Relaxed structures from a DFT study of interstitial H in amorphous In-Ga oxide (In:Ga = 3:1)

They can include metastable forms and reference structures, such as a clean host or a free molecule. Learned potentials proposed many of the starting structures, and made any amorphous part.

A periodic cell (Ga18HIn54O108, charge +1), relaxed in r2SCAN:
181
Lattice="13.272 0 0 0 13.272 0 0 0 13.272" pbc="T T T"
O 5.888 2.318 0.125
O 8.623 7.333 0.079
O 5.187 12.877 0.246
O 8.479 4.747 0.339
O 9.25 9.839 0.261
O 3.244 2.223 0.446
O 3.675 5.137 0.402
O 11.427 2.725 0.498
O 1.084 6.961 0.475
In 12.164 0.553 0.843
O 5.832 7.22 0.841
O 3.523 10.444 0.761
Ga 12.72 10.683 0.971
In 9.53 11.756 0.985
In 12.738 4.195 1.208
O 11.277 5.744 1.241
Ga 7.364 6.124 1.164
O 6.373 10.299 1.219
In 6.966 0.738 1.278
In 12.51 7.571 1.252
In 4.732 3.546 1.372
In 9.636 2.822 1.537
O 1.523 4.01 1.639
Ga 9.092 8.596 1.629
In 4.912 8.925 1.922
In 2.298 6.015 2.023
O 11.341 11.327 2.015
In 4.161 12.105 1.956
In 2.024 1.917 2.127
O 6.295 4.78 2.14
O 0.017 9.425 2.211
O 10.784 8.141 2.324
O 0.269 0.77 2.428
O 10.649 1.077 2.474
O 7.972 2.015 2.645
O 8.411 6.899 2.588
O 3.152 7.911 2.601
O 8.341 12.363 2.619
Ga 10.152 6.081 2.707
O 5.73 0.072 2.87
O 9.376 4.382 2.953
O 2.911 0.134 3.105
O 3.764 2.851 3.1
O 12.286 3.713 3.135
H 4.93 5.393 3.055
O 0.507 6.657 3.115
O 8.316 9.403 3.163
In 6.928 10.998 3.304
O 4.834 10.705 3.432
O 4.062 5.478 3.542
In 7.483 3.828 3.649
O 5.909 8.027 3.701
In 1.483 8.687 3.718
In 11.614 10.078 3.69
In 12.143 1.816 3.865
O 2.03 10.762 3.877
In 9.116 0.441 3.995
In 1.057 12.677 4.05
In 4.739 1.277 4.235
Ga 7.703 7.909 4.196
In 12.949 5.134 4.437
O 10.873 6.159 4.443
O 5.844 3.216 4.825
Ga 3.72 3.938 4.78
O 12.521 11.79 4.768
O 1.725 4.392 4.912
In 4.439 7.186 4.857
O 0.517 1.191 4.984
O 13.116 9.103 5.087
O 10.408 9.293 5.148
In 3.63 11.322 5.126
O 10.747 1.053 5.188
O 7.88 6.127 5.177
O 7.671 1.06 5.367
O 9.704 11.965 5.429
O 2.55 7.745 5.494
O 9.046 3.613 5.617
Ga 9.572 5.352 5.551
O 7.107 11.057 5.569
O 3.346 2.289 5.653
O 4.668 13.059 5.763
O 12.276 3.532 5.918
O 7.977 8.666 5.935
In 11.52 7.767 5.964
Ga 9.042 10.302 5.999
Ga 11.318 12.62 6.106
In 1.13 2.66 6.228
O 3.954 5.21 6.239
O 13.082 6.34 6.223
Ga 0.256 10.549 6.227
O 1.651 11.871 6.223
O 4.276 9.927 6.439
In 1.902 5.86 6.487
In 6.716 12.918 6.466
In 7.264 2.84 6.57
O 5.545 7.445 6.634
In 10.485 2.351 6.844
Ga 7.065 6.425 6.872
In 6.264 9.452 6.878
O 10.361 6.101 7.057
O 12.17 11.282 7.279
O 6.573 4.676 7.424
O 11.514 0.599 7.534
In 3.926 1.311 7.479
In 2.964 8.786 7.501
O 5.997 1.506 7.608
O 1.064 4.214 7.744
In 12.277 4.912 7.656
O 1.085 9.688 7.755
O 1.763 1.394 7.885
Ga 4.764 4.655 7.869
O 9.333 10.418 7.9
O 11.397 8.53 7.956
O 8.693 2.265 8.103
O 1.929 7.019 8.193
In 1.551 12.577 8.168
O 7.815 7.049 8.418
O 3.844 3.208 8.455
O 11.104 3.483 8.496
Ga 11.15 10.355 8.539
O 7.064 12.507 8.464
O 3.596 12.7 8.514
O 5.982 10.09 8.831
In 9.891 7.086 8.942
In 0.125 8.107 8.852
O 4.854 5.817 9.294
O 12.165 6.335 9.26
In 7.186 1.325 9.421
In 1.917 3.113 9.357
O 3.713 8.568 9.441
In 11.713 0.406 9.537
In 5.243 11.997 9.516
In 8.639 11.558 9.566
O 10.802 11.743 9.805
In 9.597 3.539 9.869
In 3.017 6.607 10.006
O 0.41 12.554 9.965
O 0.088 1.991 10.144
In 6.831 6.029 10.08
O 12.369 9.584 10.104
Ga 5.274 9.083 10.218
O 7.587 3.197 10.402
O 8.949 5.704 10.444
O 8.505 0.134 10.509
O 5.591 0.498 10.605
O 1.947 4.862 10.641
O 9.823 8.527 10.586
O 1.005 7.473 10.728
O 10.601 1.651 10.843
O 6.44 7.933 11.039
O 2.793 2.244 11.132
In 13.045 5.774 11.091
O 7.626 10.625 11.145
O 11.076 4.445 11.276
O 4.848 10.684 11.291
In 0.002 11.009 11.347
In 1.321 0.702 11.398
Ga 11.417 8.686 11.471
O 1.875 10.138 11.661
In 12.174 2.737 11.762
O 3.698 7.394 11.924
In 8.188 8.794 11.895
O 2.921 12.815 11.934
Ga 9.327 0.647 12.038
O 6.09 5.228 11.964
In 4.388 1.104 12.189
O 11.69 7.044 12.243
Ga 3.298 11.085 12.324
In 7.286 3.506 12.399
In 1.884 8.273 12.443
O 0.206 4.352 12.524
In 9.945 5.798 12.456
In 2.239 3.803 12.577
In 6.466 11.394 12.7
Ga 4.897 6.351 12.797
O 12.393 9.514 12.825
O 0.349 1.591 12.953
O 10.656 12.982 12.95
O 8.658 2.028 13.086
O 0.079 12.049 13.211
O 7.978 12.759 13.198

A periodic cell (Ga18HIn54O108, charge +1), relaxed in HSE06:
181
Lattice="13.272 0 0 0 13.272 0 0 0 13.272" pbc="T T T"
O 5.874 2.333 0.109
O 8.615 7.345 0.066
O 5.184 12.873 0.217
O 8.453 4.772 0.302
O 9.226 9.849 0.277
O 3.23 2.223 0.443
O 3.666 5.124 0.403
O 11.44 2.7 0.499
O 1.071 6.972 0.488
In 12.172 0.529 0.837
O 5.811 7.209 0.843
O 3.546 10.49 0.784
Ga 12.668 10.635 0.985
In 9.507 11.755 1.01
In 12.737 4.171 1.2
O 11.304 5.715 1.241
Ga 7.349 6.121 1.156
O 6.36 10.289 1.226
In 6.955 0.763 1.256
In 12.52 7.543 1.314
In 4.715 3.538 1.368
In 9.658 2.776 1.533
O 1.517 4.015 1.624
Ga 9.086 8.574 1.617
In 4.899 8.932 1.931
In 2.284 6.025 2.016
O 11.302 11.278 2.037
In 4.187 12.141 1.96
In 2.024 1.918 2.126
O 6.282 4.754 2.125
O 10.753 8.06 2.297
O 13.254 9.417 2.262
O 0.277 0.769 2.414
O 10.665 1.051 2.482
O 8 1.982 2.63
O 8.385 6.869 2.583
O 3.124 7.929 2.577
Ga 10.145 6.073 2.688
O 8.328 12.339 2.65
O 5.69 0.172 2.821
O 9.371 4.358 2.906
O 2.901 0.139 3.094
O 3.741 2.874 3.101
O 12.326 3.685 3.136
H 4.909 5.383 3.062
O 0.512 6.65 3.127
O 8.308 9.367 3.155
In 6.946 10.954 3.313
O 4.857 10.752 3.438
O 4.048 5.492 3.545
In 7.493 3.791 3.597
O 5.884 8.038 3.715
In 1.486 8.7 3.736
In 11.637 10.136 3.756
In 12.154 1.794 3.855
O 2.037 10.769 3.931
In 9.133 0.415 4.001
In 1.082 12.69 4.062
In 4.74 1.316 4.239
Ga 7.689 7.895 4.194
In 12.928 5.125 4.435
O 10.871 6.136 4.432
O 5.902 3.182 4.799
Ga 3.647 3.96 4.769
O 12.549 11.827 4.776
O 1.706 4.4 4.93
In 4.443 7.174 4.881
O 0.548 1.216 4.961
O 13.13 9.125 5.116
O 10.42 9.277 5.149
In 3.654 11.333 5.135
O 10.762 1.054 5.189
O 7.898 6.159 5.196
O 7.729 1.039 5.395
O 9.748 11.935 5.4
O 2.558 7.741 5.495
O 9.067 3.628 5.625
Ga 9.576 5.366 5.558
O 7.107 11.08 5.577
O 3.359 2.311 5.654
O 4.679 13.077 5.742
O 12.288 3.536 5.932
O 7.959 8.7 5.921
In 11.53 7.77 5.978
Ga 9.05 10.299 6.002
Ga 11.329 12.625 6.113
In 1.111 2.67 6.237
O 3.938 5.218 6.23
O 13.075 6.336 6.211
Ga 0.283 10.554 6.268
O 1.656 11.88 6.27
O 4.265 9.923 6.438
In 7.284 2.84 6.549
In 1.887 5.873 6.492
In 6.713 12.934 6.467
O 5.558 7.456 6.632
In 10.479 2.35 6.842
Ga 7.065 6.425 6.876
In 6.257 9.47 6.868
O 10.371 6.13 7.054
O 12.161 11.273 7.273
O 6.564 4.672 7.38
O 11.505 0.601 7.541
In 3.942 1.348 7.477
In 2.965 8.787 7.511
O 6.006 1.521 7.595
O 1.06 4.221 7.746
In 12.276 4.913 7.652
O 1.09 9.661 7.773
O 1.778 1.421 7.88
Ga 4.771 4.665 7.854
O 9.33 10.432 7.9
O 11.405 8.532 7.976
O 8.69 2.266 8.097
O 1.938 7.021 8.196
In 1.584 12.623 8.185
O 7.824 7.035 8.418
O 3.842 3.229 8.45
O 11.072 3.511 8.472
Ga 11.143 10.357 8.537
O 7.066 12.524 8.463
O 3.619 12.741 8.508
O 5.959 10.121 8.812
In 9.891 7.081 8.947
In 0.125 8.103 8.869
O 4.87 5.824 9.278
O 12.182 6.321 9.255
In 7.195 1.332 9.414
In 1.924 3.133 9.356
O 3.728 8.559 9.438
In 11.718 0.386 9.533
In 5.25 12.028 9.519
In 8.634 11.573 9.567
O 10.789 11.746 9.788
In 9.601 3.533 9.868
In 3.033 6.601 9.996
O 0.423 12.541 9.967
O 0.095 1.994 10.129
In 6.829 6.073 10.09
O 12.384 9.591 10.13
Ga 5.279 9.114 10.207
O 7.619 3.172 10.418
O 8.946 5.71 10.435
O 8.488 0.134 10.525
O 5.577 0.534 10.582
O 1.966 4.865 10.642
O 9.836 8.522 10.589
O 0.997 7.452 10.726
O 10.618 1.617 10.838
O 6.455 7.971 11.021
O 2.789 2.253 11.133
In 13.035 5.758 11.09
O 7.629 10.636 11.151
O 11.053 4.411 11.282
O 4.85 10.705 11.287
In 1.327 0.716 11.369
In 0.037 10.992 11.368
Ga 11.434 8.663 11.473
O 1.89 10.124 11.711
In 12.17 2.717 11.753
O 6.079 5.236 11.942
O 3.679 7.365 11.922
In 8.208 8.81 11.888
O 2.907 12.817 11.918
Ga 9.323 0.647 12.045
In 4.38 1.1 12.179
O 11.671 7.005 12.205
Ga 3.311 11.099 12.343
In 7.278 3.514 12.391
In 9.93 5.795 12.436
In 1.872 8.242 12.428
O 0.206 4.326 12.505
In 2.24 3.809 12.57
In 6.472 11.384 12.717
Ga 4.884 6.336 12.8
O 12.402 9.457 12.846
O 0.314 1.54 12.913
O 10.625 12.984 12.992
O 8.652 2.035 13.085
O 0.029 11.998 13.229
O 7.962 12.759 13.225

A periodic cell (Ga18HIn54O108, charge +1), relaxed in r2SCAN:
181
Lattice="13.272 0 0 0 13.272 0 0 0 13.272" pbc="T T T"
O 8.646 7.337 0.052
O 5.872 2.394 0.205
O 8.616 4.731 0.287
O 9.213 9.85 0.279
O 5.191 12.928 0.264
O 3.276 2.289 0.443
O 3.683 5.185 0.393
O 11.446 2.729 0.493
O 1.118 6.973 0.526
In 12.191 0.525 0.839
O 3.476 10.483 0.75
O 5.853 7.255 0.92
Ga 12.774 10.689 0.96
In 9.568 11.764 0.98
Ga 7.456 6.103 1.05
In 12.752 4.199 1.209
O 6.305 10.375 1.196
In 6.931 0.759 1.269
O 11.324 5.795 1.29
In 12.561 7.583 1.358
In 9.65 2.747 1.505
In 4.734 3.704 1.499
O 1.523 4 1.636
Ga 9.136 8.586 1.637
In 4.805 9.03 1.807
O 6.474 4.764 2.03
O 11.408 11.379 1.989
In 4.187 12.108 1.969
In 2.038 1.886 2.063
In 2.32 6.003 2.091
O 0.11 9.454 2.194
O 10.856 8.348 2.325
O 0.287 0.769 2.435
O 10.676 1.041 2.451
O 7.997 1.943 2.644
O 8.518 6.858 2.557
O 8.418 12.289 2.65
Ga 10.152 5.914 2.711
O 3.208 7.942 2.656
H 5.982 7.011 2.878
O 5.778 13.268 2.919
O 9.411 4.255 2.962
O 2.92 0.108 3.093
O 3.75 2.777 3.089
O 12.268 3.722 3.133
O 8.207 9.334 3.128
O 0.501 6.68 3.154
In 6.923 11.027 3.295
O 4.843 10.616 3.441
O 3.822 5.377 3.51
In 7.494 3.778 3.608
O 5.976 7.661 3.61
In 1.502 8.699 3.75
In 11.607 10.081 3.659
In 12.142 1.815 3.846
O 2.041 10.768 3.899
In 9.128 0.413 3.999
In 1.06 12.684 4.055
In 4.768 1.29 4.242
Ga 7.833 7.854 4.222
O 10.851 6.149 4.436
In 12.906 5.138 4.455
Ga 3.511 3.938 4.703
O 5.916 3.146 4.792
In 4.338 6.953 4.8
O 12.524 11.779 4.763
O 0.468 1.165 5.018
O 1.595 4.34 4.982
O 13.096 9.111 5.078
O 10.363 9.28 5.115
In 3.635 11.327 5.133
O 10.753 1.052 5.176
O 7.922 6.13 5.181
O 7.727 1.033 5.411
O 9.717 11.959 5.444
O 2.537 7.736 5.513
O 3.318 2.295 5.635
O 9.055 3.608 5.639
Ga 9.587 5.335 5.588
O 7.105 11.055 5.572
O 4.669 13.065 5.756
O 12.221 3.546 5.94
O 7.95 8.668 5.928
In 11.513 7.793 5.959
Ga 9.034 10.31 6.006
Ga 11.332 12.628 6.1
O 3.886 5.177 6.241
O 13.05 6.35 6.242
Ga 0.251 10.557 6.219
O 1.647 11.88 6.23
In 1.04 2.636 6.278
In 1.851 5.845 6.529
O 5.519 7.45 6.492
O 4.265 10 6.512
In 6.709 12.917 6.473
In 7.256 2.835 6.554
In 10.464 2.344 6.843
Ga 7.028 6.435 6.846
In 6.238 9.45 6.877
O 10.353 6.123 7.071
O 12.171 11.289 7.281
O 6.541 4.687 7.371
O 11.515 0.608 7.531
In 3.907 1.338 7.46
In 2.963 8.767 7.476
O 5.979 1.519 7.608
In 12.238 4.923 7.684
O 1.082 9.672 7.734
O 1.016 4.212 7.788
O 1.748 1.403 7.901
Ga 4.747 4.656 7.86
O 9.322 10.412 7.906
O 11.376 8.544 7.95
O 8.667 2.288 8.124
O 1.934 7.016 8.217
In 1.553 12.584 8.169
O 7.764 7.077 8.396
O 3.833 3.216 8.465
O 11.088 3.468 8.502
Ga 11.148 10.369 8.54
O 7.052 12.534 8.472
O 3.594 12.735 8.521
In 0.125 8.114 8.849
O 6.01 10.109 8.833
In 9.856 7.136 8.922
O 4.869 5.802 9.311
O 12.175 6.36 9.266
In 7.162 1.357 9.434
In 1.916 3.129 9.378
O 3.752 8.559 9.412
In 11.718 0.426 9.535
In 5.237 12.023 9.512
In 8.634 11.584 9.551
O 10.795 11.764 9.795
In 9.579 3.541 9.868
In 3.039 6.633 10.029
O 0.416 12.564 9.963
In 6.837 6.05 10.097
O 12.366 9.593 10.086
O 0.084 1.991 10.154
Ga 5.289 9.107 10.215
O 7.558 3.24 10.427
O 8.96 5.728 10.397
O 8.486 0.152 10.51
O 5.596 0.51 10.643
O 9.83 8.533 10.603
O 1.971 4.889 10.658
O 1.02 7.491 10.736
O 10.597 1.66 10.844
O 6.454 7.963 11.046
O 2.786 2.264 11.138
In 13.07 5.781 11.081
O 7.632 10.658 11.14
O 11.098 4.449 11.237
O 4.847 10.708 11.286
In 0.005 11.017 11.332
In 1.327 0.711 11.406
Ga 11.44 8.685 11.469
O 1.881 10.139 11.64
In 12.178 2.743 11.765
In 8.195 8.834 11.9
O 2.939 12.847 11.945
Ga 9.332 0.646 12.028
O 3.726 7.458 11.951
O 6.199 5.339 12.07
In 4.392 1.166 12.216
O 11.719 7.048 12.24
Ga 3.285 11.109 12.297
In 7.284 3.52 12.441
In 9.983 5.824 12.383
O 0.21 4.362 12.521
In 1.869 8.283 12.463
In 2.254 3.837 12.597
In 6.469 11.457 12.67
Ga 4.91 6.406 12.846
O 12.412 9.549 12.797
O 10.672 12.985 12.925
O 0.37 1.598 12.973
O 8.641 2.015 13.07
O 0.12 12.064 13.193
O 7.991 12.77 13.229

A periodic cell (Ga18HIn54O108, charge +1), relaxed in HSE06:
181
Lattice="13.272 0 0 0 13.272 0 0 0 13.272" pbc="T T T"
O 8.642 7.361 0.058
O 5.858 2.4 0.167
O 8.596 4.769 0.246
O 5.182 12.927 0.232
O 9.204 9.864 0.294
O 3.258 2.281 0.437
O 3.675 5.17 0.404
O 11.455 2.721 0.495
O 1.103 6.98 0.556
In 12.206 0.491 0.833
O 3.495 10.54 0.766
O 5.839 7.232 0.949
Ga 12.743 10.647 0.96
In 9.559 11.767 1.004
Ga 7.46 6.106 1.063
In 6.902 0.783 1.235
In 12.743 4.19 1.203
O 6.301 10.355 1.19
O 11.363 5.805 1.337
In 9.67 2.669 1.496
In 4.726 3.684 1.475
In 12.591 7.566 1.479
O 1.51 4.003 1.621
Ga 9.158 8.574 1.632
In 4.772 9.066 1.802
O 6.478 4.713 1.998
O 11.401 11.359 1.996
In 4.201 12.154 1.971
In 2.04 1.896 2.072
In 2.316 6.009 2.099
O 0.125 9.463 2.224
O 10.874 8.395 2.328
O 0.299 0.77 2.42
O 10.696 1.006 2.455
O 8.017 1.887 2.621
O 8.537 6.823 2.557
O 3.19 7.97 2.63
Ga 10.144 5.846 2.714
O 8.431 12.238 2.696
H 5.954 7.081 2.841
O 5.748 0.075 2.876
O 9.404 4.19 2.917
O 2.909 0.12 3.087
O 3.741 2.805 3.085
O 12.297 3.701 3.138
O 8.2 9.291 3.116
O 0.52 6.678 3.19
In 6.94 10.979 3.294
O 4.859 10.659 3.431
O 3.786 5.403 3.532
In 7.499 3.715 3.554
O 5.966 7.655 3.63
In 11.617 10.093 3.681
In 12.151 1.794 3.83
In 1.524 8.72 3.776
O 2.056 10.783 3.947
In 9.141 0.38 4.011
In 1.072 12.691 4.065
In 4.762 1.318 4.24
Ga 7.827 7.838 4.227
O 10.847 6.116 4.43
In 12.894 5.123 4.463
Ga 3.465 3.955 4.701
O 5.971 3.112 4.772
In 4.346 6.944 4.826
O 12.54 11.793 4.768
O 0.497 1.19 4.991
O 1.577 4.341 5.007
O 13.108 9.123 5.089
O 10.385 9.278 5.134
In 3.658 11.34 5.142
O 10.768 1.049 5.17
O 7.943 6.155 5.207
O 7.774 1.021 5.431
O 2.548 7.732 5.519
O 9.734 11.948 5.451
O 3.344 2.313 5.63
Ga 9.59 5.346 5.611
O 7.093 11.073 5.573
O 9.076 3.62 5.654
O 4.683 13.077 5.734
O 7.938 8.702 5.914
O 12.232 3.546 5.957
In 11.527 7.801 5.979
Ga 9.043 10.308 6.018
Ga 11.341 12.625 6.104
O 3.871 5.182 6.246
O 13.043 6.345 6.236
Ga 0.26 10.56 6.243
In 1.016 2.644 6.288
O 1.641 11.884 6.27
In 7.277 2.834 6.542
In 1.841 5.855 6.538
O 5.533 7.457 6.49
O 4.254 9.978 6.493
In 6.712 12.932 6.468
In 10.464 2.338 6.837
Ga 7.024 6.431 6.851
In 6.231 9.465 6.864
O 10.364 6.151 7.076
O 6.53 4.681 7.339
O 12.156 11.274 7.276
O 11.522 0.611 7.529
In 3.922 1.373 7.456
In 2.959 8.768 7.488
O 5.988 1.532 7.594
In 12.238 4.923 7.687
O 1.075 9.637 7.737
O 1.012 4.217 7.794
O 1.762 1.43 7.892
Ga 4.75 4.663 7.855
O 9.314 10.414 7.916
O 11.375 8.539 7.974
O 8.667 2.277 8.118
O 1.944 7.016 8.224
In 1.579 12.628 8.178
O 7.762 7.077 8.393
O 3.832 3.232 8.468
O 11.054 3.493 8.475
Ga 11.14 10.369 8.543
O 7.053 12.548 8.466
O 3.613 12.767 8.499
O 5.98 10.138 8.81
In 9.84 7.148 8.92
In 0.126 8.107 8.866
O 4.878 5.815 9.297
O 12.203 6.344 9.262
In 7.167 1.361 9.427
In 1.921 3.149 9.379
O 3.761 8.555 9.416
In 11.725 0.408 9.525
In 5.24 12.053 9.507
In 8.627 11.598 9.552
O 10.779 11.773 9.776
In 9.579 3.524 9.862
In 3.05 6.632 10.03
O 0.429 12.549 9.958
O 0.081 1.99 10.139
In 6.824 6.103 10.105
O 12.374 9.599 10.099
Ga 5.292 9.14 10.204
O 7.589 3.211 10.442
O 8.943 5.742 10.376
O 8.457 0.146 10.53
O 5.571 0.546 10.609
O 9.834 8.531 10.61
O 1.987 4.893 10.667
O 1.013 7.475 10.743
O 10.607 1.627 10.832
O 6.466 8.007 11.037
O 2.769 2.272 11.14
In 13.06 5.769 11.082
O 7.631 10.669 11.145
O 11.061 4.413 11.237
O 4.849 10.733 11.278
In 0.043 10.994 11.341
In 1.321 0.721 11.379
Ga 11.452 8.666 11.468
O 1.899 10.117 11.687
In 12.164 2.726 11.758
In 8.212 8.857 11.906
O 2.921 12.848 11.914
Ga 9.327 0.649 12.027
O 6.171 5.342 12.038
O 3.708 7.429 11.968
In 4.374 1.162 12.194
O 11.685 7.006 12.189
In 9.948 5.832 12.331
Ga 3.294 11.124 12.304
In 7.279 3.538 12.432
O 0.2 4.341 12.504
In 1.851 8.249 12.464
In 2.246 3.839 12.597
In 6.475 11.451 12.683
O 12.431 9.511 12.794
O 0.327 1.556 12.931
Ga 4.901 6.391 12.865
O 10.642 12.998 12.961
O 8.634 2.026 13.061
O 0.086 12.023 13.194
O 7.975 12.769 13.264

A periodic cell (Ga18HIn54O108, charge +1), relaxed in r2SCAN:
181
Lattice="13.272 0 0 0 13.272 0 0 0 13.272" pbc="T T T"
O 8.594 7.268 0.015
O 5.866 2.362 0.138
O 8.68 4.642 0.247
O 5.222 12.897 0.229
O 9.229 9.793 0.273
O 3.687 5.114 0.371
O 3.258 2.22 0.464
O 11.434 2.714 0.471
O 1.111 6.918 0.507
In 12.167 0.54 0.827
O 3.513 10.568 0.817
Ga 7.551 5.983 1.044
O 5.743 7.105 1.005
Ga 12.721 10.666 0.986
In 9.534 11.729 0.981
In 7.002 0.773 1.242
In 12.741 4.186 1.196
O 11.318 5.757 1.237
O 6.369 10.239 1.22
In 12.551 7.556 1.305
In 9.661 2.824 1.52
In 4.739 3.61 1.459
O 1.516 3.986 1.627
Ga 9.076 8.571 1.648
H 5.445 6.642 1.813
O 6.473 4.709 1.958
In 4.768 9.126 2.017
O 11.325 11.295 2.017
In 4.178 12.251 1.966
In 2.023 1.901 2.121
In 2.295 5.985 2.112
O 0.015 9.424 2.239
O 10.778 8.121 2.324
O 0.264 0.759 2.42
O 10.664 1.056 2.448
O 8.412 6.889 2.531
O 3.109 7.976 2.554
O 8.34 12.351 2.612
O 8.025 2.011 2.651
Ga 10.183 6.104 2.698
O 5.732 0.191 2.843
O 9.399 4.407 2.924
O 2.883 0.145 3.139
O 3.745 2.824 3.104
O 12.266 3.704 3.121
O 0.477 6.666 3.144
O 8.309 9.382 3.18
In 6.952 10.992 3.316
O 4.848 10.818 3.447
O 3.852 5.445 3.497
In 7.517 3.846 3.619
O 5.858 8.021 3.661
In 11.604 10.085 3.714
In 12.14 1.804 3.845
In 1.479 8.688 3.759
O 2.028 10.757 3.921
In 9.113 0.446 3.977
In 1.044 12.678 4.05
Ga 7.652 7.896 4.18
In 4.81 1.369 4.279
In 12.894 5.126 4.446
O 10.864 6.173 4.451
Ga 3.552 3.997 4.699
O 5.929 3.225 4.8
In 4.426 7.022 4.782
O 12.515 11.791 4.766
O 1.617 4.367 4.947
O 0.499 1.19 4.988
O 13.104 9.111 5.109
O 10.743 1.049 5.173
O 7.865 6.141 5.155
O 10.387 9.277 5.151
In 3.616 11.382 5.15
O 7.694 1.052 5.38
O 9.707 11.946 5.41
O 2.572 7.744 5.486
O 3.347 2.348 5.65
O 9.058 3.63 5.609
Ga 9.558 5.372 5.551
O 7.104 11.063 5.567
O 4.675 13.11 5.763
O 12.244 3.537 5.926
O 7.935 8.662 5.925
In 11.52 7.776 5.976
Ga 9.024 10.293 5.996
Ga 11.308 12.619 6.098
O 3.916 5.201 6.239
O 13.065 6.345 6.232
Ga 0.264 10.56 6.239
O 1.637 11.902 6.236
In 1.091 2.651 6.251
In 1.876 5.868 6.489
O 4.266 10.03 6.503
In 6.714 12.927 6.467
In 7.27 2.863 6.55
O 5.503 7.45 6.581
In 10.482 2.355 6.825
Ga 7.042 6.462 6.857
In 6.231 9.457 6.871
O 10.345 6.114 7.061
O 12.163 11.283 7.278
O 6.568 4.706 7.406
O 11.495 0.596 7.527
In 3.927 1.344 7.467
In 2.986 8.768 7.461
O 6 1.537 7.597
In 12.265 4.916 7.667
O 1.106 9.687 7.747
O 1.048 4.218 7.762
O 1.768 1.406 7.891
Ga 4.763 4.665 7.858
O 9.318 10.411 7.894
O 11.392 8.542 7.969
O 8.688 2.29 8.103
O 1.94 7.023 8.193
In 1.564 12.59 8.182
O 7.792 7.088 8.41
O 3.853 3.222 8.472
O 11.115 3.462 8.488
Ga 11.139 10.365 8.535
O 7.049 12.527 8.462
O 3.604 12.729 8.515
O 6.01 10.103 8.842
In 9.882 7.116 8.92
In 0.142 8.123 8.851
O 4.879 5.78 9.342
O 12.198 6.353 9.25
In 7.174 1.345 9.413
In 1.926 3.129 9.362
O 3.752 8.554 9.411
In 11.709 0.397 9.529
In 5.237 12.011 9.524
In 8.617 11.562 9.551
In 9.598 3.531 9.842
O 10.778 11.745 9.793
In 3.035 6.623 9.999
O 0.415 12.538 9.972
O 0.092 1.976 10.126
In 6.861 6.041 10.081
O 12.393 9.598 10.109
Ga 5.29 9.093 10.218
O 7.581 3.222 10.407
O 8.978 5.708 10.39
O 8.486 0.139 10.502
O 5.583 0.526 10.598
O 9.851 8.517 10.597
O 1.969 4.879 10.65
O 1.04 7.486 10.73
O 10.594 1.635 10.846
O 2.792 2.257 11.136
In 13.099 5.759 11.059
O 6.44 7.938 11.067
O 7.63 10.625 11.146
O 11.119 4.433 11.201
O 4.848 10.684 11.305
In 1.334 0.704 11.38
In 0.04 10.997 11.371
Ga 11.458 8.675 11.464
In 12.183 2.725 11.741
O 1.902 10.115 11.717
O 3.74 7.416 11.935
In 8.21 8.798 11.876
O 2.937 12.826 11.918
Ga 9.331 0.608 12.03
O 6.266 5.331 12.09
In 4.398 1.134 12.198
O 11.741 7.028 12.21
Ga 3.306 11.108 12.346
In 7.309 3.465 12.413
In 10.02 5.798 12.367
O 0.209 4.336 12.508
In 1.891 8.238 12.475
In 2.236 3.784 12.604
In 6.463 11.369 12.716
Ga 4.871 6.289 12.767
O 12.413 9.494 12.838
O 0.351 1.571 12.937
O 10.664 12.944 12.936
O 8.624 1.945 13.119
O 0.09 12.032 13.234
O 7.987 12.708 13.198
